Relaxed structures from a DFT study of CH2F2 adsorbed on bare NiSi(010), in the setting Pnma, whose b is the shortest axis

They can include metastable forms and reference structures, such as a clean host or a free molecule. Learned potentials proposed many of the starting structures, and made any amorphous part.

A slab (CF2H2Ni40Si40), relaxed in r2SCAN+rVV10 with the first 32 atoms held:
85
Lattice="10.1792 0 0 0 11.0949 0 0 0 24" pbc="T T F"
Si 4.181 0.468 5
Si 9.271 0.468 5
Si 1.636 2.305 5
Si 6.726 2.305 5
Ni 5.048 3.819 5
Ni 10.138 3.819 5
Ni 2.503 4.502 5
Ni 7.593 4.502 5
Si 4.181 6.016 5
Si 9.271 6.016 5
Si 1.636 7.853 5
Si 6.726 7.853 5
Ni 5.048 9.367 5
Ni 10.138 9.367 5
Ni 2.503 10.049 5
Ni 7.593 10.049 5
Ni 2.586 1.046 6.674
Ni 7.676 1.046 6.674
Ni 0.041 1.728 6.674
Ni 5.131 1.728 6.674
Si 3.453 3.242 6.674
Si 8.543 3.242 6.674
Si 0.908 5.079 6.674
Si 5.998 5.079 6.674
Ni 2.586 6.593 6.674
Ni 7.676 6.593 6.674
Ni 0.041 7.276 6.674
Ni 5.131 7.276 6.674
Si 3.453 8.79 6.674
Si 8.543 8.79 6.674
Si 0.908 10.627 6.674
Si 5.998 10.627 6.674
Si 4.184 5.861 8.208
Si 9.265 5.864 8.207
Si 1.635 8.01 8.204
Si 6.727 8.004 8.208
Ni 5.018 9.456 8.348
Si 4.168 0.563 8.42
Si 9.254 0.561 8.416
Si 1.624 2.21 8.419
Si 6.707 2.209 8.419
Ni 5.03 3.731 8.367
Ni 10.121 3.731 8.371
Ni 2.478 4.406 8.368
Ni 7.557 4.409 8.359
Ni 10.106 9.459 8.353
Ni 2.485 10.14 8.373
Ni 7.573 10.135 8.373
Ni 2.587 6.616 9.649
Ni 7.667 6.606 9.663
Ni 0.039 7.264 9.654
Ni 5.131 7.258 9.656
Si 5.956 5.146 9.947
Si 0.878 5.166 9.916
Si 3.435 8.719 9.925
Si 8.517 8.714 9.927
Ni 2.544 1.097 10.236
Ni 7.629 1.092 10.23
Ni 5.091 1.667 10.24
Ni 10.172 1.672 10.232
Si 3.526 3.331 10.186
Si 8.577 3.318 10.157
Si 0.937 10.548 10.166
Si 6.023 10.54 10.166
Ni 2.464 4.937 11.513
Ni 7.562 4.922 11.531
Ni 5.009 8.93 11.546
Ni 10.099 8.936 11.537
Si 4.132 0.017 11.638
Si 9.22 0.017 11.633
Si 1.58 2.768 11.573
Si 6.687 2.756 11.61
Ni 10.06 4.185 11.606
Si 4.255 6.432 11.606
Si 9.358 6.41 11.609
Si 1.725 7.468 11.604
Si 6.821 7.466 11.616
Ni 2.427 9.693 11.609
Ni 7.515 9.692 11.612
Ni 4.979 4.205 11.683
F 4.666 3.702 14.133
H 2.782 4.379 14.246
F 2.925 2.396 14.482
C 3.426 3.635 14.722
H 3.557 3.765 15.797

A slab (CF2H2Ni40Si40), relaxed in r2SCAN+rVV10 with the first 32 atoms held:
85
Lattice="10.1792 0 0 0 11.0949 0 0 0 24" pbc="T T F"
Si 4.181 0.468 5
Si 9.271 0.468 5
Si 1.636 2.305 5
Si 6.726 2.305 5
Ni 5.048 3.819 5
Ni 10.138 3.819 5
Ni 2.503 4.502 5
Ni 7.593 4.502 5
Si 4.181 6.016 5
Si 9.271 6.016 5
Si 1.636 7.853 5
Si 6.726 7.853 5
Ni 5.048 9.367 5
Ni 10.138 9.367 5
Ni 2.503 10.049 5
Ni 7.593 10.049 5
Ni 2.586 1.046 6.674
Ni 7.676 1.046 6.674
Ni 0.041 1.728 6.674
Ni 5.131 1.728 6.674
Si 3.453 3.242 6.674
Si 8.543 3.242 6.674
Si 0.908 5.079 6.674
Si 5.998 5.079 6.674
Ni 2.586 6.593 6.674
Ni 7.676 6.593 6.674
Ni 0.041 7.276 6.674
Ni 5.131 7.276 6.674
Si 3.453 8.79 6.674
Si 8.543 8.79 6.674
Si 0.908 10.627 6.674
Si 5.998 10.627 6.674
Si 4.183 5.865 8.207
Si 9.27 5.86 8.205
Si 1.638 8.008 8.208
Si 6.721 8.006 8.208
Ni 2.474 4.413 8.347
Si 4.161 0.564 8.418
Si 9.26 0.563 8.421
Si 1.622 2.211 8.42
Si 6.712 2.212 8.418
Ni 5.03 3.733 8.373
Ni 10.119 3.73 8.371
Ni 7.562 4.411 8.354
Ni 5.012 9.461 8.363
Ni 10.111 9.46 8.362
Ni 2.484 10.137 8.368
Ni 7.576 10.138 8.366
Ni 2.587 6.61 9.654
Ni 7.674 6.609 9.656
Ni 0.041 7.254 9.651
Ni 5.121 7.265 9.663
Si 0.89 5.149 9.925
Si 5.973 5.158 9.925
Si 8.514 8.711 9.916
Si 3.407 8.725 9.953
Ni 2.543 1.103 10.239
Ni 7.634 1.098 10.232
Ni 0.001 1.674 10.24
Ni 5.086 1.682 10.227
Si 3.475 3.326 10.163
Si 8.575 3.317 10.166
Si 0.966 10.537 10.182
Si 6.044 10.549 10.158
Ni 2.466 4.937 11.544
Ni 7.555 4.929 11.533
Ni 5.019 8.949 11.53
Ni 10.092 8.929 11.519
Si 4.145 0.015 11.596
Si 9.224 0.015 11.614
Si 1.59 2.755 11.641
Si 6.678 2.754 11.627
Ni 4.971 4.172 11.606
Ni 10.063 4.176 11.611
Si 4.279 6.398 11.614
Si 9.358 6.401 11.605
Si 1.708 7.437 11.596
Si 6.817 7.466 11.61
Ni 7.522 9.688 11.613
Ni 2.427 9.671 11.686
F 1.921 10.377 13.946
H 0.319 9.239 14.362
C 1.299 9.468 14.788
H 1.955 8.602 14.885
F 1.153 10.072 15.985

A slab (CF2H2Ni40Si40), relaxed in r2SCAN+rVV10 with the first 32 atoms held:
85
Lattice="10.1792 0 0 0 11.0949 0 0 0 24" pbc="T T F"
Si 4.181 0.468 5
Si 9.271 0.468 5
Si 1.636 2.305 5
Si 6.726 2.305 5
Ni 5.048 3.819 5
Ni 10.138 3.819 5
Ni 2.503 4.502 5
Ni 7.593 4.502 5
Si 4.181 6.016 5
Si 9.271 6.016 5
Si 1.636 7.853 5
Si 6.726 7.853 5
Ni 5.048 9.367 5
Ni 10.138 9.367 5
Ni 2.503 10.049 5
Ni 7.593 10.049 5
Ni 2.586 1.046 6.674
Ni 7.676 1.046 6.674
Ni 0.041 1.728 6.674
Ni 5.131 1.728 6.674
Si 3.453 3.242 6.674
Si 8.543 3.242 6.674
Si 0.908 5.079 6.674
Si 5.998 5.079 6.674
Ni 2.586 6.593 6.674
Ni 7.676 6.593 6.674
Ni 0.041 7.276 6.674
Ni 5.131 7.276 6.674
Si 3.453 8.79 6.674
Si 8.543 8.79 6.674
Si 0.908 10.627 6.674
Si 5.998 10.627 6.674
Si 4.182 5.865 8.208
Si 9.27 5.858 8.204
Si 1.64 8.009 8.209
Si 6.72 8.006 8.207
Ni 2.474 4.413 8.347
Si 4.162 0.565 8.419
Si 9.258 0.564 8.421
Si 1.623 2.209 8.422
Si 6.709 2.212 8.418
Ni 5.029 3.734 8.372
Ni 10.12 3.729 8.372
Ni 7.561 4.409 8.353
Ni 5.012 9.459 8.354
Ni 10.112 9.462 8.367
Ni 2.484 10.138 8.367
Ni 7.576 10.138 8.372
Ni 0.043 7.254 9.647
Ni 2.587 6.613 9.655
Ni 7.673 6.606 9.651
Ni 5.122 7.264 9.661
Si 0.892 5.15 9.925
Si 5.971 5.156 9.926
Si 3.416 8.728 9.949
Si 8.514 8.704 9.917
Ni 2.546 1.103 10.244
Ni 7.626 1.1 10.234
Ni 5.084 1.68 10.23
Ni 10.178 1.676 10.236
Si 3.479 3.328 10.165
Si 8.572 3.319 10.167
Si 0.976 10.535 10.188
Si 6.026 10.548 10.157
Ni 2.466 4.942 11.546
Ni 7.554 4.934 11.535
Ni 5.018 8.938 11.539
Ni 10.094 8.927 11.519
Si 4.15 0.016 11.624
Si 9.215 0.005 11.583
Si 1.588 2.763 11.635
Si 6.674 2.758 11.631
Ni 4.97 4.179 11.612
Ni 10.06 4.181 11.61
Si 4.278 6.407 11.616
Si 9.36 6.406 11.604
Si 1.715 7.439 11.605
Si 6.819 7.457 11.609
Ni 7.513 9.685 11.604
Ni 2.436 9.668 11.68
H 2.635 0.954 14.142
F 1.901 10.182 14.092
F 0.662 0.871 14.471
C 1.895 0.338 14.66
H 2.077 0.222 15.729

A slab (CF2H2Ni40Si40), relaxed in r2SCAN+rVV10 with the first 32 atoms held:
85
Lattice="10.1792 0 0 0 11.0949 0 0 0 24" pbc="T T F"
Si 4.181 0.468 5
Si 9.271 0.468 5
Si 1.636 2.305 5
Si 6.726 2.305 5
Ni 5.048 3.819 5
Ni 10.138 3.819 5
Ni 2.503 4.502 5
Ni 7.593 4.502 5
Si 4.181 6.016 5
Si 9.271 6.016 5
Si 1.636 7.853 5
Si 6.726 7.853 5
Ni 5.048 9.367 5
Ni 10.138 9.367 5
Ni 2.503 10.049 5
Ni 7.593 10.049 5
Ni 2.586 1.046 6.674
Ni 7.676 1.046 6.674
Ni 0.041 1.728 6.674
Ni 5.131 1.728 6.674
Si 3.453 3.242 6.674
Si 8.543 3.242 6.674
Si 0.908 5.079 6.674
Si 5.998 5.079 6.674
Ni 2.586 6.593 6.674
Ni 7.676 6.593 6.674
Ni 0.041 7.276 6.674
Ni 5.131 7.276 6.674
Si 3.453 8.79 6.674
Si 8.543 8.79 6.674
Si 0.908 10.627 6.674
Si 5.998 10.627 6.674
Si 4.172 5.838 8.18
Si 9.272 5.834 8.189
Si 1.635 8.026 8.189
Si 6.718 8.042 8.182
Ni 2.464 4.396 8.35
Si 4.168 0.584 8.433
Si 9.262 0.567 8.415
Si 1.626 2.194 8.437
Si 6.707 2.21 8.406
Ni 5.026 3.718 8.38
Ni 10.117 3.713 8.379
Ni 7.559 4.388 8.379
Ni 5.009 9.49 8.379
Ni 10.106 9.47 8.36
Ni 2.487 10.151 8.367
Ni 7.57 10.153 8.383
Ni 2.579 6.608 9.611
Ni 7.672 6.617 9.586
Ni 0.04 7.253 9.609
Ni 5.119 7.261 9.586
Si 0.879 5.153 9.91
Si 5.965 5.182 9.893
Si 3.417 8.712 9.909
Si 8.516 8.697 9.902
Ni 7.634 1.084 10.181
Ni 5.113 1.7 10.249
Ni 10.176 1.675 10.239
Si 3.489 3.305 10.167
Si 8.546 3.292 10.203
Si 0.987 10.552 10.177
Si 5.971 10.593 10.209
Ni 2.564 1.1 10.27
Ni 2.48 4.938 11.497
Ni 7.54 4.959 11.478
Ni 4.996 8.918 11.488
Ni 10.122 8.921 11.483
Si 1.587 2.751 11.62
Ni 4.978 4.209 11.576
Ni 10.063 4.18 11.598
Si 4.272 6.44 11.576
Si 9.353 6.411 11.567
Si 1.736 7.437 11.586
Si 6.796 7.443 11.555
Ni 2.449 9.666 11.62
Ni 7.502 9.676 11.57
Si 9.211 11.079 11.55
Si 6.67 2.725 11.715
Si 4.138 0.108 11.767
F 7.005 2.12 13.173
C 4.331 0.669 13.587
H 4.138 1.74 13.713
H 5.308 0.43 14.011
F 3.35 11.06 14.31

A slab (CF2H2Ni40Si40), relaxed in rev-vdW-DF2 with the first 32 atoms held:
85
Lattice="10.2708 0 0 0 11.1947 0 0 0 24.216" pbc="T T F"
Si 4.219 0.472 5.045
Si 9.354 0.472 5.045
Si 1.651 2.326 5.045
Si 6.787 2.326 5.045
Ni 5.093 3.853 5.045
Ni 10.229 3.853 5.045
Ni 2.526 4.543 5.045
Ni 7.661 4.543 5.045
Si 4.219 6.07 5.045
Si 9.354 6.07 5.045
Si 1.651 7.924 5.045
Si 6.787 7.924 5.045
Ni 5.093 9.451 5.045
Ni 10.229 9.451 5.045
Ni 2.526 10.139 5.045
Ni 7.661 10.139 5.045
Ni 2.609 1.055 6.734
Ni 7.745 1.055 6.734
Ni 0.041 1.744 6.734
Ni 5.177 1.744 6.734
Si 3.484 3.271 6.734
Si 8.62 3.271 6.734
Si 0.916 5.125 6.734
Si 6.052 5.125 6.734
Ni 2.609 6.652 6.734
Ni 7.745 6.652 6.734
Ni 0.041 7.341 6.734
Ni 5.177 7.341 6.734
Si 3.484 8.869 6.734
Si 8.62 8.869 6.734
Si 0.916 10.723 6.734
Si 6.052 10.723 6.734
Si 4.198 0.476 8.417
Si 9.333 0.473 8.412
Si 1.631 2.323 8.416
Si 6.764 2.324 8.414
Ni 5.08 3.849 8.413
Ni 10.214 3.848 8.412
Ni 2.511 4.535 8.417
Ni 7.644 4.537 8.414
Si 4.2 6.056 8.401
Si 9.333 6.058 8.4
Si 1.631 7.938 8.399
Si 6.767 7.937 8.401
Ni 5.078 9.457 8.412
Ni 10.213 9.458 8.414
Ni 2.511 10.146 8.416
Ni 7.646 10.144 8.412
Ni 2.595 1.078 10.111
Ni 7.73 1.076 10.099
Ni 0.023 1.722 10.102
Ni 5.166 1.719 10.112
Si 3.507 3.273 10.115
Si 8.63 3.274 10.11
Si 0.916 5.138 10.093
Si 6.057 5.131 10.102
Ni 2.596 6.673 10.063
Ni 7.731 6.672 10.068
Ni 0.028 7.324 10.067
Ni 5.166 7.321 10.067
Si 3.492 8.86 10.098
Si 8.625 8.863 10.099
Si 0.926 10.721 10.114
Si 6.066 10.716 10.112
Ni 2.489 4.569 11.635
Si 4.224 0.363 11.734
Si 9.354 0.373 11.739
Si 1.645 2.439 11.717
Si 6.797 2.426 11.735
Ni 5.058 3.884 11.668
Ni 10.187 3.886 11.656
Ni 7.628 4.561 11.651
Si 4.227 6.027 11.739
Si 9.363 6.026 11.741
Si 1.661 7.973 11.735
Si 6.8 7.971 11.74
Ni 5.06 9.427 11.652
Ni 10.193 9.433 11.652
Ni 2.487 10.112 11.654
Ni 7.623 10.114 11.659
H 2.853 4.084 14.491
F 4.716 3.337 14.679
F 2.875 2.115 14.923
C 3.411 3.364 15.112
H 3.403 3.593 16.187

A slab (CF2H2Ni40Si40), relaxed in vdW-DF2 with the first 32 atoms held:
85
Lattice="10.5823 0 0 0 11.5342 0 0 0 24.9504" pbc="T T F"
Si 4.347 0.486 5.198
Si 9.638 0.486 5.198
Si 1.701 2.396 5.198
Si 6.992 2.396 5.198
Ni 5.248 3.97 5.198
Ni 10.54 3.97 5.198
Ni 2.602 4.68 5.198
Ni 7.894 4.68 5.198
Si 4.347 6.254 5.198
Si 9.638 6.254 5.198
Si 1.701 8.164 5.198
Si 6.992 8.164 5.198
Ni 5.248 9.738 5.198
Ni 10.54 9.738 5.198
Ni 2.602 10.447 5.198
Ni 7.894 10.447 5.198
Ni 2.688 1.087 6.938
Ni 7.98 1.087 6.938
Ni 0.043 1.796 6.938
Ni 5.334 1.796 6.938
Si 3.59 3.37 6.938
Si 8.881 3.37 6.938
Si 0.944 5.28 6.938
Si 6.236 5.28 6.938
Ni 2.688 6.854 6.938
Ni 7.98 6.854 6.938
Ni 0.043 7.564 6.938
Ni 5.334 7.564 6.938
Si 3.59 9.138 6.938
Si 8.881 9.138 6.938
Si 0.944 11.048 6.938
Si 6.236 11.048 6.938
Si 9.602 0.466 8.646
Si 1.665 2.415 8.649
Si 6.953 2.416 8.647
Si 4.311 6.231 8.645
Si 9.6 6.231 8.645
Si 1.664 8.188 8.644
Si 6.955 8.187 8.645
Si 4.309 0.469 8.65
Ni 5.251 3.999 8.664
Ni 10.542 3.998 8.663
Ni 2.606 4.648 8.668
Ni 7.895 4.649 8.665
Ni 5.25 9.769 8.664
Ni 10.542 9.769 8.664
Ni 2.606 10.42 8.667
Ni 7.896 10.419 8.663
Ni 2.652 1.141 10.392
Ni 7.946 1.139 10.376
Ni 0.005 1.744 10.381
Ni 5.302 1.741 10.391
Si 3.621 3.33 10.402
Si 8.902 3.331 10.398
Si 0.958 5.328 10.391
Si 6.255 5.325 10.398
Ni 2.652 6.905 10.369
Ni 7.944 6.907 10.373
Ni 0.007 7.514 10.372
Ni 5.299 7.512 10.373
Si 3.61 9.091 10.395
Si 8.901 9.096 10.396
Si 0.964 11.089 10.401
Si 6.263 11.084 10.399
Ni 5.229 4.004 11.933
Ni 10.511 4.007 11.928
Ni 2.579 4.667 11.915
Ni 7.873 4.661 11.926
Ni 5.229 9.751 11.925
Ni 10.516 9.758 11.927
Ni 2.578 10.414 11.925
Ni 7.872 10.416 11.932
Si 1.673 2.532 12.046
Si 4.33 0.35 12.056
Si 9.619 0.364 12.071
Si 6.982 2.519 12.063
Si 4.329 6.146 12.071
Si 9.619 6.148 12.072
Si 1.684 8.274 12.067
Si 6.98 8.273 12.072
H 3.043 3.959 15.011
F 4.979 3.381 15.117
F 3.234 1.952 15.18
C 3.658 3.232 15.54
H 3.633 3.31 16.624

A slab (CF2H2Ni40Si40), relaxed in rev-vdW-DF2 with the first 32 atoms held:
85
Lattice="10.2708 0 0 0 11.1947 0 0 0 24.216" pbc="T T F"
Si 4.219 0.472 5.045
Si 9.354 0.472 5.045
Si 1.651 2.326 5.045
Si 6.787 2.326 5.045
Ni 5.093 3.853 5.045
Ni 10.229 3.853 5.045
Ni 2.526 4.543 5.045
Ni 7.661 4.543 5.045
Si 4.219 6.07 5.045
Si 9.354 6.07 5.045
Si 1.651 7.924 5.045
Si 6.787 7.924 5.045
Ni 5.093 9.451 5.045
Ni 10.229 9.451 5.045
Ni 2.526 10.139 5.045
Ni 7.661 10.139 5.045
Ni 2.609 1.055 6.734
Ni 7.745 1.055 6.734
Ni 0.041 1.744 6.734
Ni 5.177 1.744 6.734
Si 3.484 3.271 6.734
Si 8.62 3.271 6.734
Si 0.916 5.125 6.734
Si 6.052 5.125 6.734
Ni 2.609 6.652 6.734
Ni 7.745 6.652 6.734
Ni 0.041 7.341 6.734
Ni 5.177 7.341 6.734
Si 3.484 8.869 6.734
Si 8.62 8.869 6.734
Si 0.916 10.723 6.734
Si 6.052 10.723 6.734
Si 4.199 5.904 8.262
Si 9.345 5.899 8.269
Si 1.639 8.083 8.27
Si 6.768 8.102 8.263
Ni 10.205 3.753 8.446
Ni 2.487 4.436 8.42
Ni 7.627 4.428 8.449
Ni 5.055 9.576 8.45
Ni 10.195 9.553 8.427
Ni 2.506 10.236 8.437
Si 4.19 0.59 8.505
Si 9.33 0.571 8.485
Si 1.626 2.213 8.509
Si 6.751 2.23 8.477
Ni 5.067 3.758 8.451
Ni 7.635 10.237 8.451
Ni 2.6 6.672 9.719
Ni 7.74 6.683 9.693
Ni 0.037 7.311 9.717
Ni 5.164 7.322 9.694
Si 0.899 5.189 9.99
Si 6.03 5.221 9.973
Si 3.46 8.797 9.986
Si 8.605 8.786 9.983
Si 3.518 3.334 10.249
Ni 7.7 1.093 10.258
Ni 5.155 1.713 10.334
Ni 10.266 1.692 10.316
Si 8.629 3.324 10.281
Si 0.986 10.65 10.253
Si 6.027 10.687 10.293
Ni 2.584 1.107 10.352
Ni 2.502 4.959 11.603
Ni 7.611 4.991 11.584
Ni 5.039 9.015 11.597
Ni 10.213 9.026 11.589
Si 9.291 0.014 11.67
Si 1.598 2.747 11.736
Ni 5.028 4.231 11.667
Ni 10.162 4.198 11.689
Si 9.452 6.434 11.69
Si 4.316 6.466 11.697
Si 1.76 7.538 11.707
Si 6.867 7.543 11.676
Ni 2.473 9.772 11.7
Ni 7.578 9.78 11.662
Si 6.73 2.739 11.805
Si 4.164 0.121 11.864
F 7.091 2.136 13.277
C 4.366 0.707 13.689
H 4.138 1.78 13.8
H 5.367 0.504 14.098
F 3.42 11.175 14.45

A slab (CF2H2Ni40Si40), relaxed in vdW-DF2 with the first 32 atoms held:
85
Lattice="10.5823 0 0 0 11.5342 0 0 0 24.9504" pbc="T T F"
Si 4.347 0.486 5.198
Si 9.638 0.486 5.198
Si 1.701 2.396 5.198
Si 6.992 2.396 5.198
Ni 5.248 3.97 5.198
Ni 10.54 3.97 5.198
Ni 2.602 4.68 5.198
Ni 7.894 4.68 5.198
Si 4.347 6.254 5.198
Si 9.638 6.254 5.198
Si 1.701 8.164 5.198
Si 6.992 8.164 5.198
Ni 5.248 9.738 5.198
Ni 10.54 9.738 5.198
Ni 2.602 10.447 5.198
Ni 7.894 10.447 5.198
Ni 2.688 1.087 6.938
Ni 7.98 1.087 6.938
Ni 0.043 1.796 6.938
Ni 5.334 1.796 6.938
Si 3.59 3.37 6.938
Si 8.881 3.37 6.938
Si 0.944 5.28 6.938
Si 6.236 5.28 6.938
Ni 2.688 6.854 6.938
Ni 7.98 6.854 6.938
Ni 0.043 7.564 6.938
Ni 5.334 7.564 6.938
Si 3.59 9.138 6.938
Si 8.881 9.138 6.938
Si 0.944 11.048 6.938
Si 6.236 11.048 6.938
Si 9.609 0.474 8.643
Ni 10.549 3.972 8.649
Si 4.308 6.212 8.616
Si 9.606 6.203 8.625
Si 1.663 8.202 8.618
Si 6.956 8.218 8.623
Si 4.317 0.504 8.685
Si 1.687 2.387 8.679
Si 6.947 2.402 8.651
Ni 5.25 3.981 8.672
Ni 2.602 4.633 8.652
Ni 7.897 4.627 8.7
Ni 5.249 9.803 8.702
Ni 10.54 9.776 8.652
Ni 2.61 10.443 8.658
Ni 7.898 10.436 8.657
Si 6.221 5.384 10.337
Ni 2.646 6.883 10.3
Ni 7.951 6.913 10.316
Ni 0.015 7.503 10.318
Ni 5.289 7.537 10.303
Si 3.56 9.064 10.34
Ni 7.961 1.141 10.381
Ni 0.025 1.738 10.39
Si 3.606 3.323 10.406
Si 8.923 3.305 10.427
Si 0.953 5.318 10.355
Si 8.906 9.076 10.354
Si 0.99 11.086 10.398
Si 6.252 11.129 10.443
Ni 2.678 1.144 10.503
Ni 5.318 1.749 10.5
Ni 7.859 4.728 11.807
Ni 5.182 9.72 11.824
Ni 10.514 4.04 11.927
Ni 5.204 4.088 11.868
Ni 2.576 4.694 11.893
Ni 10.548 9.695 11.872
Ni 2.558 10.335 11.909
Ni 7.878 10.375 11.887
Si 9.637 0.285 12.008
Si 9.621 6.182 12.04
Si 6.945 8.259 12.009
Si 1.652 2.553 12.086
Si 6.949 2.603 12.063
Si 4.311 6.215 12.061
Si 1.7 8.183 12.077
Si 4.282 0.341 12.173
F 7.213 1.913 13.541
C 4.37 0.984 14.009
H 4.282 2.067 14.111
H 5.26 0.635 14.531
F 3.224 0.403 14.684
